Relaxed structures from a DFT study of these cases:
- the reaction O-H* + HfCp2Cl2 → O-Hf(C5H5)Cl2* + CpH (HfCp2Cl2 = dichlorobis(cyclopentadienyl)hafnium) on amorphous HfO2 with 6.7 OH per nm²
- the reaction O-H* + HfCp2Cl2 → O-Hf(C5H5)2Cl* + HCl (HfCp2Cl2 = dichlorobis(cyclopentadienyl)hafnium) on amorphous HfO2 with 6.7 OH per nm²
- the reaction HfCp2Cl2 → HfC10H10Cl* + Cl* (HfCp2Cl2 = dichlorobis(cyclopentadienyl)hafnium) on amorphous HfO2 with 6.7 OH per nm²
- dichlorobis(cyclopentadienyl)hafnium adsorbed on amorphous HfO2 with 6.7 OH per nm²
- the reaction HfCp2Cl2 → Hf(C5H5)2Cl* + Cl* (HfCp2Cl2 = dichlorobis(cyclopentadienyl)hafnium) on amorphous HfO2 with 6.7 OH per nm²

They can include metastable forms and reference structures, such as a clean host or a free molecule. Learned potentials proposed many of the starting structures, and made any amorphous part.

A slab (C10Cl2H24Hf29O63), relaxed in r2SCAN+rVV10 with the first 49 atoms held:
128
Lattice="11.0452 0 0 -0.3012 10.8186 0 0 0 35" pbc="T T F"
H 3.936 6.808 6
O 4.146 7.474 6.655
H 0.503 1.544 7.021
H 2.618 3.776 7.006
O 1.034 0.885 7.479
O 1.971 3.436 7.627
H 6.892 8.544 7.691
O 1.544 9.102 7.87
O 9.528 8.735 8.066
Hf 3.057 7.979 8.209
H 4.377 10.627 8.22
O 2.018 6.307 8.3
O 4.565 9.685 8.312
O 6.901 8.256 8.61
Hf -0.088 9.996 8.558
O 10.165 4.413 8.75
Hf 2.333 1.742 8.914
O 4.261 1.958 8.916
Hf 1.026 4.792 8.981
H 6.879 6.044 8.958
O 9.872 0.572 9.287
O 6.962 5.309 9.578
O 7.57 2.533 9.751
Hf 8.725 8.243 9.782
O 1.72 0.124 9.932
Hf 5.617 9.168 10.042
O 1.548 3.061 10.13
Hf 8.717 4.309 10.109
O 3.958 7.954 10.117
Hf 5.618 2.347 10.356
O 9.403 6.454 10.39
O 10.53 9.066 10.431
O 5.564 0.263 10.567
Hf 8.797 1.012 10.78
O 7.66 9.826 10.836
O 0.983 5.385 10.872
O 5.046 4.194 10.951
O 6.887 7.56 10.973
O 9.74 2.813 11.216
Hf 6.206 5.764 11.69
O 1.466 8.172 11.661
Hf 0.732 10.249 11.7
Hf -0.152 6.857 11.828
Hf 0.517 3.438 11.92
O 7.726 4.499 11.956
O 4.279 2.08 12.061
O 6.846 1.814 12.203
Hf 3.387 7.977 12.179
O 5.192 9.052 12.168
O 9.967 0.183 12.263
O 1.003 1.498 12.361
O 4.176 6.138 12.355
O 10.288 5.047 12.612
O 2.784 10.189 12.574
Hf 5.146 0.308 12.65
Hf 7.385 8.708 12.744
Hf 4.034 3.942 12.796
O 9.413 8.108 12.807
O 2.059 4.098 13.158
O 6.77 6.895 13.45
O 6.693 10.474 13.489
Hf 7.436 3.166 13.6
O 5.789 4.37 13.598
O 0.438 9.909 13.737
O 0.404 6.861 13.938
Hf 10.762 1.067 14
O -0.047 3.152 14.201
O 8.832 1.768 14.304
O 3.005 8.091 14.251
O 4.46 0.096 14.561
O 3.84 2.755 14.594
Hf 10.265 5.148 14.602
O 8.291 4.729 14.841
Hf 10.145 8.62 14.759
Hf 2.251 10.092 14.763
O 7.91 8.756 14.856
O 6.474 1.934 15.015
H 5.609 5.105 14.998
O 1.538 1.209 15.085
Hf 1.902 3.321 15.074
Hf 7.834 0.197 15.155
Hf 7.471 6.679 15.333
O 3.238 5.164 15.353
Hf 1.93 6.824 15.398
O 9.57 10.534 15.389
O 9.497 6.848 15.628
O 0.796 4.99 15.845
O 5.774 5.566 15.878
O 0.983 8.623 15.876
Hf 4.712 1.576 15.953
O 6.434 0.123 16.72
O 3.088 10.791 16.71
O 2.986 2.973 16.931
H 6.357 3.385 17.124
Hf 4.178 4.954 17.116
O 6.909 7.514 17.145
H 5.898 10.08 17.087
O 3.052 6.832 17.197
O 5.422 3.19 17.252
H 2.716 0.13 17.379
H 7.609 7.82 17.735
H 2.585 2.89 17.809
H 6.112 6.622 17.906
H 2.835 7.293 18.01
O 5.548 5.928 18.485
H 4.571 8.627 18.828
Cl 2.859 4.587 19.294
H 5.37 3.314 19.78
Cl 8.3 7.075 19.915
C 4.731 8.404 19.874
H 7.989 3.85 19.974
H 6.652 9.429 20.298
Hf 6.046 6.303 20.416
H 3.01 7.068 20.392
C 5.856 3.817 20.601
C 5.83 8.823 20.643
C 7.231 4.099 20.701
C 3.912 7.582 20.689
C 5.208 4.386 21.723
H 4.147 4.353 21.915
C 7.448 4.815 21.906
C 5.708 8.258 21.938
C 4.506 7.512 21.968
H 8.396 5.2 22.248
C 6.204 4.984 22.541
H 4.112 6.97 22.813
H 6.404 8.385 22.752
H 6.037 5.494 23.477

A slab (C10Cl2H24Hf29O63), relaxed in r2SCAN+rVV10 with the first 49 atoms held:
128
Lattice="11.0452 0 0 -0.3012 10.8186 0 0 0 35" pbc="T T F"
H 3.936 6.808 6
O 4.146 7.474 6.655
H 0.503 1.544 7.021
H 2.618 3.776 7.006
O 1.034 0.885 7.479
O 1.971 3.436 7.627
H 6.892 8.544 7.691
O 1.544 9.102 7.87
O 9.528 8.735 8.066
Hf 3.057 7.979 8.209
H 4.377 10.627 8.22
O 2.018 6.307 8.3
O 4.565 9.685 8.312
O 6.901 8.256 8.61
Hf -0.088 9.996 8.558
O 10.165 4.413 8.75
Hf 2.333 1.742 8.914
O 4.261 1.958 8.916
Hf 1.026 4.792 8.981
H 6.879 6.044 8.958
O 9.872 0.572 9.287
O 6.962 5.309 9.578
O 7.57 2.533 9.751
Hf 8.725 8.243 9.782
O 1.72 0.124 9.932
Hf 5.617 9.168 10.042
O 1.548 3.061 10.13
Hf 8.717 4.309 10.109
O 3.958 7.954 10.117
Hf 5.618 2.347 10.356
O 9.403 6.454 10.39
O 10.53 9.066 10.431
O 5.564 0.263 10.567
Hf 8.797 1.012 10.78
O 7.66 9.826 10.836
O 0.983 5.385 10.872
O 5.046 4.194 10.951
O 6.887 7.56 10.973
O 9.74 2.813 11.216
Hf 6.206 5.764 11.69
O 1.466 8.172 11.661
Hf 0.732 10.249 11.7
Hf -0.152 6.857 11.828
Hf 0.517 3.438 11.92
O 7.726 4.499 11.956
O 4.279 2.08 12.061
O 6.846 1.814 12.203
Hf 3.387 7.977 12.179
O 5.192 9.052 12.168
O 9.988 0.15 12.237
O 0.994 1.481 12.344
O 4.168 6.112 12.325
Hf 5.162 0.302 12.64
O 10.3 5.037 12.595
O 2.801 10.172 12.555
Hf 4.019 4.008 12.753
O 9.407 8.085 12.8
Hf 7.38 8.697 12.754
O 2.088 3.863 13.171
O 6.723 6.892 13.47
O 6.686 10.451 13.515
Hf 7.474 3.128 13.604
O 5.756 4.238 13.61
O 0.457 9.9 13.732
O 0.398 6.86 13.923
Hf 10.795 1.063 13.978
O 8.854 1.702 14.156
O -0.07 3.153 14.226
O 3.025 8.105 14.246
O 4.419 0.176 14.53
Hf 10.225 5.139 14.58
O 8.27 4.728 14.763
Hf 10.164 8.585 14.754
Hf 2.255 10.084 14.759
H 5.784 4.881 14.923
O 7.952 8.759 14.85
O 3.2 5.176 15.027
O 1.565 1.221 15.092
O 6.568 1.866 15.091
Hf 7.935 0.159 15.155
Hf 1.864 3.323 15.174
O 3.891 2.843 15.367
Hf 7.434 6.691 15.379
Hf 1.944 6.795 15.377
O 9.644 10.522 15.39
O 9.476 6.826 15.636
O 0.746 5.047 15.837
O 5.876 5.318 15.844
O 0.997 8.611 15.868
Hf 4.952 1.308 16.111
O 3.134 10.648 16.712
O 6.252 10.685 16.709
Hf 4.209 4.636 16.816
Cl 9.081 2.586 17.041
O 6.721 7.582 17.026
H 6.158 9.76 17.001
O 2.986 6.446 17.168
O 2.335 3.601 17.284
H 10.969 0.415 17.453
H 2.569 10.625 17.489
O 5.081 2.782 17.633
H 1.681 4.238 17.595
H 6.129 7.076 17.603
H 10.702 5.103 17.877
H 3.185 6.905 17.987
H 5.714 2.761 18.361
C 10.904 0.571 18.521
O 4.909 5.475 18.527
H 8.15 5.307 18.648
H 1.563 1.945 18.921
C 10.326 4.885 18.868
H 5.488 5.001 19.128
H 8.772 10.249 19.063
C 0.718 1.384 19.299
C 8.973 4.996 19.276
C 9.903 0.051 19.367
Hf 9.572 2.541 19.386
H 1.097 4.238 19.98
C 0.033 4.423 19.968
Cl 7.312 1.978 20.073
C 0.268 1.323 20.647
C 8.895 4.625 20.633
C 10.162 0.508 20.686
C 10.188 4.246 21.064
H 7.999 4.584 21.23
H 0.726 1.817 21.489
H 9.564 0.289 21.557
H 10.454 3.917 22.056

A slab (C10Cl2H24Hf29O63), relaxed in r2SCAN+rVV10 with the first 49 atoms held:
128
Lattice="11.0452 0 0 -0.3012 10.8186 0 0 0 35" pbc="T T F"
H 3.936 6.808 6
O 4.146 7.474 6.655
H 0.503 1.544 7.021
H 2.618 3.776 7.006
O 1.034 0.885 7.479
O 1.971 3.436 7.627
H 6.892 8.544 7.691
O 1.544 9.102 7.87
O 9.528 8.735 8.066
Hf 3.057 7.979 8.209
H 4.377 10.627 8.22
O 2.018 6.307 8.3
O 4.565 9.685 8.312
O 6.901 8.256 8.61
Hf -0.088 9.996 8.558
O 10.165 4.413 8.75
Hf 2.333 1.742 8.914
O 4.261 1.958 8.916
Hf 1.026 4.792 8.981
H 6.879 6.044 8.958
O 9.872 0.572 9.287
O 6.962 5.309 9.578
O 7.57 2.533 9.751
Hf 8.725 8.243 9.782
O 1.72 0.124 9.932
Hf 5.617 9.168 10.042
O 1.548 3.061 10.13
Hf 8.717 4.309 10.109
O 3.958 7.954 10.117
Hf 5.618 2.347 10.356
O 9.403 6.454 10.39
O 10.53 9.066 10.431
O 5.564 0.263 10.567
Hf 8.797 1.012 10.78
O 7.66 9.826 10.836
O 0.983 5.385 10.872
O 5.046 4.194 10.951
O 6.887 7.56 10.973
O 9.74 2.813 11.216
Hf 6.206 5.764 11.69
O 1.466 8.172 11.661
Hf 0.732 10.249 11.7
Hf -0.152 6.857 11.828
Hf 0.517 3.438 11.92
O 7.726 4.499 11.956
O 4.279 2.08 12.061
O 6.846 1.814 12.203
Hf 3.387 7.977 12.179
O 5.192 9.052 12.168
O 9.986 0.151 12.24
O 0.994 1.479 12.342
O 4.169 6.112 12.325
Hf 5.16 0.301 12.639
O 10.3 5.039 12.596
O 2.801 10.173 12.556
Hf 4.021 4.008 12.754
O 9.408 8.085 12.799
Hf 7.381 8.697 12.753
O 2.09 3.863 13.169
O 6.722 6.893 13.469
O 6.686 10.451 13.512
Hf 7.475 3.129 13.604
O 5.758 4.237 13.61
O 0.457 9.9 13.732
O 0.398 6.862 13.923
Hf 10.796 1.063 13.978
O 8.856 1.704 14.164
O -0.066 3.153 14.216
O 3.027 8.106 14.245
O 4.424 0.176 14.532
Hf 10.226 5.138 14.583
O 8.268 4.733 14.754
Hf 10.165 8.585 14.755
O 7.953 8.759 14.848
Hf 2.256 10.086 14.76
H 5.786 4.881 14.921
O 3.204 5.179 15.024
O 1.566 1.221 15.09
O 6.575 1.868 15.099
Hf 7.934 0.155 15.15
Hf 1.865 3.323 15.172
O 3.893 2.843 15.36
Hf 7.435 6.69 15.378
Hf 1.946 6.796 15.374
O 9.643 10.523 15.392
O 9.477 6.827 15.637
O 0.752 5.048 15.832
O 5.878 5.318 15.841
O 1 8.613 15.867
Hf 4.954 1.313 16.111
O 3.136 10.654 16.714
O 6.26 10.69 16.713
Hf 4.21 4.641 16.813
Cl 9.212 2.704 17.031
O 6.723 7.581 17.026
H 6.166 9.766 17.009
O 2.981 6.445 17.169
O 2.34 3.598 17.279
H 10.993 0.457 17.461
H 2.571 10.633 17.491
O 5.083 2.789 17.63
H 1.681 4.228 17.595
H 6.13 7.075 17.601
H 10.79 5.205 17.912
H 3.182 6.907 17.986
H 5.732 2.78 18.346
C 10.933 0.619 18.528
O 4.913 5.484 18.521
H 8.252 5.419 18.715
H 1.627 1.952 18.922
C 10.425 4.973 18.904
H 5.504 5.013 19.112
H 8.774 10.346 19.076
C 0.769 1.413 19.303
C 9.078 5.088 19.328
C 9.921 0.127 19.377
Hf 9.651 2.625 19.385
Cl 7.366 2.097 20.021
H 1.202 4.284 19.983
C 0.139 4.479 19.986
C 10.191 0.585 20.694
C 0.32 1.367 20.651
C 9.011 4.688 20.678
C 10.303 4.291 21.088
H 8.118 4.642 21.281
H 0.794 1.849 21.491
H 9.589 0.386 21.567
H 10.578 3.943 22.071

A slab (C10Cl2H24Hf29O63), relaxed in r2SCAN+rVV10 with the first 49 atoms held:
128
Lattice="11.0452 0 0 -0.3012 10.8186 0 0 0 35" pbc="T T F"
H 3.936 6.808 6
O 4.146 7.474 6.655
H 0.503 1.544 7.021
H 2.618 3.776 7.006
O 1.034 0.885 7.479
O 1.971 3.436 7.627
H 6.892 8.544 7.691
O 1.544 9.102 7.87
O 9.528 8.735 8.066
Hf 3.057 7.979 8.209
H 4.377 10.627 8.22
O 2.018 6.307 8.3
O 4.565 9.685 8.312
O 6.901 8.256 8.61
Hf -0.088 9.996 8.558
O 10.165 4.413 8.75
Hf 2.333 1.742 8.914
O 4.261 1.958 8.916
Hf 1.026 4.792 8.981
H 6.879 6.044 8.958
O 9.872 0.572 9.287
O 6.962 5.309 9.578
O 7.57 2.533 9.751
Hf 8.725 8.243 9.782
O 1.72 0.124 9.932
Hf 5.617 9.168 10.042
O 1.548 3.061 10.13
Hf 8.717 4.309 10.109
O 3.958 7.954 10.117
Hf 5.618 2.347 10.356
O 9.403 6.454 10.39
O 10.53 9.066 10.431
O 5.564 0.263 10.567
Hf 8.797 1.012 10.78
O 7.66 9.826 10.836
O 0.983 5.385 10.872
O 5.046 4.194 10.951
O 6.887 7.56 10.973
O 9.74 2.813 11.216
Hf 6.206 5.764 11.69
O 1.466 8.172 11.661
Hf 0.732 10.249 11.7
Hf -0.152 6.857 11.828
Hf 0.517 3.438 11.92
O 7.726 4.499 11.956
O 4.279 2.08 12.061
O 6.846 1.814 12.203
Hf 3.387 7.977 12.179
O 5.192 9.052 12.168
O 9.982 0.153 12.244
O 0.992 1.478 12.343
O 4.169 6.113 12.325
Hf 5.158 0.301 12.639
O 10.301 5.039 12.597
O 2.8 10.175 12.556
Hf 4.021 4.008 12.755
O 9.408 8.086 12.801
Hf 7.381 8.696 12.752
O 2.089 3.866 13.167
O 6.719 6.894 13.469
O 6.687 10.452 13.51
Hf 7.476 3.129 13.603
O 5.76 4.238 13.608
O 0.456 9.901 13.733
O 0.397 6.863 13.923
Hf 10.795 1.063 13.981
O 8.857 1.707 14.177
O -0.066 3.154 14.216
O 3.028 8.108 14.245
O 4.426 0.172 14.533
Hf 10.226 5.138 14.583
O 8.266 4.739 14.745
Hf 10.165 8.586 14.757
O 7.951 8.759 14.85
Hf 2.255 10.087 14.761
H 5.785 4.882 14.916
O 3.206 5.183 15.022
Hf 7.931 0.153 15.148
O 1.568 1.222 15.088
O 6.574 1.868 15.097
Hf 1.865 3.324 15.169
O 3.894 2.845 15.348
Hf 7.437 6.689 15.377
Hf 1.946 6.797 15.372
O 9.641 10.524 15.398
O 9.479 6.827 15.639
O 0.757 5.05 15.828
O 5.877 5.32 15.836
O 1.001 8.614 15.867
Hf 4.951 1.319 16.108
O 3.136 10.658 16.714
O 6.263 10.699 16.719
Hf 4.211 4.646 16.81
Cl 9.232 2.818 17.046
O 6.735 7.564 17.037
H 6.165 9.778 17.019
O 2.979 6.446 17.17
O 2.342 3.597 17.276
H 2.566 10.645 17.488
H 10.822 0.466 17.579
O 5.079 2.795 17.623
H 1.681 4.224 17.592
H 6.133 7.057 17.604
H 10.83 5.311 17.878
H 3.183 6.912 17.984
H 5.728 2.8 18.339
O 4.924 5.489 18.514
C 10.8 0.694 18.636
H 8.297 5.618 18.669
H 1.554 1.984 18.894
C 10.457 5.115 18.874
H 5.528 5.018 19.092
C 0.69 1.5 19.332
C 9.113 5.275 19.291
H 8.62 10.535 19.306
Hf 9.623 2.8 19.408
C 9.8 0.297 19.544
Cl 7.317 2.352 20.045
H 1.212 4.403 19.976
C 0.154 4.625 19.97
C 0.286 1.552 20.693
C 9.031 4.911 20.65
C 10.129 0.825 20.821
C 10.31 4.487 21.073
H 8.136 4.906 21.252
H 0.805 2.068 21.485
H 9.55 0.701 21.724
H 10.571 4.151 22.065

A slab (C10Cl2H24Hf29O63), relaxed in r2SCAN+rVV10 with the first 49 atoms held:
128
Lattice="11.0452 0 0 -0.3012 10.8186 0 0 0 35" pbc="T T F"
H 3.936 6.808 6
O 4.146 7.474 6.655
H 0.503 1.544 7.021
H 2.618 3.776 7.006
O 1.034 0.885 7.479
O 1.971 3.436 7.627
H 6.892 8.544 7.691
O 1.544 9.102 7.87
O 9.528 8.735 8.066
Hf 3.057 7.979 8.209
H 4.377 10.627 8.22
O 2.018 6.307 8.3
O 4.565 9.685 8.312
O 6.901 8.256 8.61
Hf -0.088 9.996 8.558
O 10.165 4.413 8.75
Hf 2.333 1.742 8.914
O 4.261 1.958 8.916
Hf 1.026 4.792 8.981
H 6.879 6.044 8.958
O 9.872 0.572 9.287
O 6.962 5.309 9.578
O 7.57 2.533 9.751
Hf 8.725 8.243 9.782
O 1.72 0.124 9.932
Hf 5.617 9.168 10.042
O 1.548 3.061 10.13
Hf 8.717 4.309 10.109
O 3.958 7.954 10.117
Hf 5.618 2.347 10.356
O 9.403 6.454 10.39
O 10.53 9.066 10.431
O 5.564 0.263 10.567
Hf 8.797 1.012 10.78
O 7.66 9.826 10.836
O 0.983 5.385 10.872
O 5.046 4.194 10.951
O 6.887 7.56 10.973
O 9.74 2.813 11.216
Hf 6.206 5.764 11.69
O 1.466 8.172 11.661
Hf 0.732 10.249 11.7
Hf -0.152 6.857 11.828
Hf 0.517 3.438 11.92
O 7.726 4.499 11.956
O 4.279 2.08 12.061
O 6.846 1.814 12.203
Hf 3.387 7.977 12.179
O 5.192 9.052 12.168
O 9.989 0.15 12.237
O 0.994 1.48 12.344
O 4.168 6.112 12.324
Hf 5.162 0.302 12.641
O 10.3 5.037 12.595
O 2.801 10.172 12.556
Hf 4.019 4.008 12.753
O 9.408 8.085 12.799
Hf 7.38 8.697 12.755
O 2.088 3.861 13.171
O 6.723 6.892 13.47
O 6.686 10.451 13.515
Hf 7.474 3.128 13.604
O 5.756 4.238 13.61
O 0.457 9.9 13.732
O 0.398 6.86 13.923
Hf 10.795 1.063 13.977
O 8.854 1.702 14.154
O -0.07 3.153 14.226
O 3.025 8.104 14.246
O 4.419 0.178 14.53
Hf 10.226 5.139 14.581
O 8.27 4.728 14.763
Hf 10.164 8.585 14.754
Hf 2.255 10.084 14.759
H 5.784 4.881 14.924
O 7.953 8.759 14.85
O 3.2 5.176 15.027
O 1.564 1.221 15.092
O 6.568 1.866 15.091
Hf 7.936 0.16 15.155
Hf 1.864 3.323 15.176
O 3.891 2.842 15.37
Hf 7.434 6.691 15.379
Hf 1.944 6.795 15.377
O 9.644 10.522 15.388
O 9.476 6.827 15.636
O 0.746 5.047 15.837
O 5.876 5.318 15.844
O 0.998 8.612 15.868
Hf 4.953 1.308 16.112
O 3.134 10.649 16.713
O 6.252 10.683 16.708
Hf 4.209 4.635 16.816
Cl 9.074 2.579 17.043
O 6.719 7.585 17.024
H 6.158 9.758 17
O 2.986 6.446 17.168
O 2.335 3.601 17.286
H 11.008 0.435 17.414
H 2.569 10.625 17.49
O 5.083 2.782 17.635
H 1.681 4.238 17.596
H 6.129 7.078 17.602
H 10.705 5.084 17.885
H 3.186 6.905 17.987
H 5.719 2.762 18.36
C 10.932 0.564 18.485
O 4.91 5.476 18.526
H 8.165 5.284 18.693
H 1.59 1.922 18.938
C 10.343 4.857 18.88
H 8.792 10.231 18.979
H 5.488 5.005 19.129
C 9.922 0.023 19.307
C 0.739 1.354 19.293
C 8.996 4.967 19.307
Hf 9.59 2.51 19.383
H 1.128 4.195 19.96
C 0.064 4.381 19.964
Cl 7.333 1.948 20.079
C 10.168 0.445 20.64
C 0.275 1.26 20.634
C 8.936 4.581 20.661
C 10.234 4.195 21.07
H 8.047 4.535 21.269
H 9.561 0.204 21.5
H 0.727 1.728 21.494
H 10.513 3.856 22.055

A slab (C10Cl2H24Hf29O63), relaxed in r2SCAN+rVV10 with the first 49 atoms held:
128
Lattice="11.0452 0 0 -0.3012 10.8186 0 0 0 35" pbc="T T F"
H 3.936 6.808 6
O 4.146 7.474 6.655
H 0.503 1.544 7.021
H 2.618 3.776 7.006
O 1.034 0.885 7.479
O 1.971 3.436 7.627
H 6.892 8.544 7.691
O 1.544 9.102 7.87
O 9.528 8.735 8.066
Hf 3.057 7.979 8.209
H 4.377 10.627 8.22
O 2.018 6.307 8.3
O 4.565 9.685 8.312
O 6.901 8.256 8.61
Hf -0.088 9.996 8.558
O 10.165 4.413 8.75
Hf 2.333 1.742 8.914
O 4.261 1.958 8.916
Hf 1.026 4.792 8.981
H 6.879 6.044 8.958
O 9.872 0.572 9.287
O 6.962 5.309 9.578
O 7.57 2.533 9.751
Hf 8.725 8.243 9.782
O 1.72 0.124 9.932
Hf 5.617 9.168 10.042
O 1.548 3.061 10.13
Hf 8.717 4.309 10.109
O 3.958 7.954 10.117
Hf 5.618 2.347 10.356
O 9.403 6.454 10.39
O 10.53 9.066 10.431
O 5.564 0.263 10.567
Hf 8.797 1.012 10.78
O 7.66 9.826 10.836
O 0.983 5.385 10.872
O 5.046 4.194 10.951
O 6.887 7.56 10.973
O 9.74 2.813 11.216
Hf 6.206 5.764 11.69
O 1.466 8.172 11.661
Hf 0.732 10.249 11.7
Hf -0.152 6.857 11.828
Hf 0.517 3.438 11.92
O 7.726 4.499 11.956
O 4.279 2.08 12.061
O 6.846 1.814 12.203
Hf 3.387 7.977 12.179
O 5.192 9.052 12.168
O 9.978 0.155 12.247
O 0.993 1.476 12.339
O 4.175 6.113 12.329
Hf 5.156 0.301 12.631
O 10.295 5.044 12.594
O 2.803 10.174 12.552
Hf 7.378 8.697 12.75
Hf 4.026 4.006 12.766
O 9.402 8.091 12.789
O 2.094 3.871 13.164
O 6.728 6.886 13.471
O 6.684 10.457 13.503
Hf 7.483 3.13 13.606
O 5.769 4.238 13.617
O 0.457 9.901 13.729
O 0.387 6.875 13.919
Hf 10.797 1.064 13.981
O 8.857 1.705 14.189
O -0.065 3.155 14.186
O 3.019 8.108 14.241
O 4.431 0.169 14.527
Hf 10.224 5.144 14.582
Hf 10.158 8.584 14.742
O 8.273 4.708 14.788
O 7.944 8.761 14.84
Hf 2.256 10.077 14.755
H 5.801 4.857 14.946
O 3.211 5.199 15.022
Hf 7.93 0.147 15.14
O 1.571 1.219 15.084
O 6.586 1.874 15.123
Hf 1.851 3.326 15.168
O 3.9 2.859 15.319
Hf 7.424 6.688 15.378
Hf 1.932 6.795 15.378
O 9.639 10.512 15.388
O 9.462 6.833 15.622
O 0.759 5.053 15.8
O 5.888 5.298 15.865
O 0.994 8.621 15.864
Hf 4.932 1.327 16.084
O 3.146 10.646 16.705
O 6.266 10.693 16.726
Hf 4.181 4.664 16.813
O 6.671 7.63 16.985
H 6.157 9.755 16.976
Cl 9.804 2.574 17.073
O 2.353 3.58 17.248
O 2.98 6.464 17.163
H 0.29 0.122 17.283
H 2.59 10.61 17.489
O 5.022 2.776 17.637
H 6.083 7.121 17.563
H 1.675 4.084 17.717
H 3.13 6.891 18.01
C 0.379 0.252 18.352
H 2.029 1.735 18.547
H 5.442 2.779 18.5
O 4.89 5.496 18.524
H 7.266 1.114 18.575
H 7.587 3.789 18.571
C 1.307 1.083 19.021
H 5.537 5.091 19.105
H 9.455 9.814 19.119
C 10.27 10.496 19.321
C 7.646 1.714 19.392
Hf 10.108 2.11 19.412
C 7.8 3.13 19.401
Cl 0.332 4.084 19.944
C 1.051 0.991 20.414
C 11 0.125 20.602
C 8.118 1.222 20.626
C 8.377 3.498 20.63
H 8.126 0.186 20.927
H 8.662 4.495 20.921
H 1.578 1.527 21.187
C 8.604 2.318 21.382
H 10.266 10.667 21.551
H 9.043 2.269 22.367

A slab (C5Cl2H18Hf29O63), relaxed in r2SCAN+rVV10 with the first 49 atoms held:
117
Lattice="11.0452 0 0 -0.3012 10.8186 0 0 0 35" pbc="T T F"
H 3.936 6.808 6
O 4.146 7.474 6.655
H 0.503 1.544 7.021
H 2.618 3.776 7.006
O 1.034 0.885 7.479
O 1.971 3.436 7.627
H 6.892 8.544 7.691
O 1.544 9.102 7.87
O 9.528 8.735 8.066
Hf 3.057 7.979 8.209
H 4.377 10.627 8.22
O 2.018 6.307 8.3
O 4.565 9.685 8.312
O 6.901 8.256 8.61
Hf -0.088 9.996 8.558
O 10.165 4.413 8.75
Hf 2.333 1.742 8.914
O 4.261 1.958 8.916
Hf 1.026 4.792 8.981
H 6.879 6.044 8.958
O 9.872 0.572 9.287
O 6.962 5.309 9.578
O 7.57 2.533 9.751
Hf 8.725 8.243 9.782
O 1.72 0.124 9.932
Hf 5.617 9.168 10.042
O 1.548 3.061 10.13
Hf 8.717 4.309 10.109
O 3.958 7.954 10.117
Hf 5.618 2.347 10.356
O 9.403 6.454 10.39
O 10.53 9.066 10.431
O 5.564 0.263 10.567
Hf 8.797 1.012 10.78
O 7.66 9.826 10.836
O 0.983 5.385 10.872
O 5.046 4.194 10.951
O 6.887 7.56 10.973
O 9.74 2.813 11.216
Hf 6.206 5.764 11.69
O 1.466 8.172 11.661
Hf 0.732 10.249 11.7
Hf -0.152 6.857 11.828
Hf 0.517 3.438 11.92
O 7.726 4.499 11.956
O 4.279 2.08 12.061
O 6.846 1.814 12.203
Hf 3.387 7.977 12.179
O 5.192 9.052 12.168
O 9.952 0.172 12.265
O 0.979 1.48 12.338
O 4.181 6.12 12.336
Hf 5.163 0.302 12.64
O 10.292 5.04 12.582
O 2.794 10.184 12.551
Hf 4.024 3.994 12.772
O 9.406 8.113 12.797
Hf 7.384 8.682 12.763
O 2.081 3.898 13.153
O 6.796 6.85 13.484
O 6.697 10.451 13.506
Hf 7.47 3.132 13.6
O 5.775 4.271 13.598
O 0.446 9.918 13.727
O 0.405 6.867 13.897
Hf 10.779 1.068 13.986
O -0.08 3.157 14.206
O 3.019 8.123 14.248
O 8.847 1.731 14.287
O 4.441 0.143 14.533
Hf 10.24 5.152 14.565
Hf 10.157 8.617 14.747
O 8.285 4.713 14.768
Hf 2.248 10.1 14.76
H 5.699 4.993 14.855
O 7.905 8.739 14.883
O 6.522 1.867 15.024
O 3.177 5.229 15.016
O 1.557 1.237 15.064
Hf 1.849 3.337 15.146
Hf 7.893 0.149 15.164
O 3.881 2.888 15.199
Hf 7.489 6.618 15.401
Hf 1.915 6.818 15.37
O 9.603 10.523 15.389
O 9.509 6.848 15.571
O 0.744 5.044 15.817
O 5.784 5.441 15.774
O 0.982 8.643 15.851
Hf 4.894 1.396 16.058
O 3.118 10.735 16.689
O 6.566 0.087 16.806
Hf 4.158 4.74 16.802
H 6.091 8.349 16.913
O 6.719 7.64 17.105
O 2.379 3.582 17.225
O 2.927 6.507 17.179
O 5.093 2.905 17.524
H 6.09 10.27 17.516
H 2.618 10.665 17.506
H 1.691 4.109 17.649
Cl 8.123 5.351 17.875
H 3.174 7.098 17.902
H 5.74 3.064 18.216
O 4.951 5.468 18.515
Cl 4.777 8.743 18.886
Hf 6.298 6.703 18.973
H 9.037 6.945 20.531
H 7.818 4.573 20.752
C 8.01 6.792 20.825
C 7.361 5.532 20.938
C 7.064 7.791 21.115
H 7.229 8.858 21.09
C 6.025 5.759 21.326
C 5.827 7.152 21.407
H 5.266 5.004 21.46
H 4.902 7.652 21.643
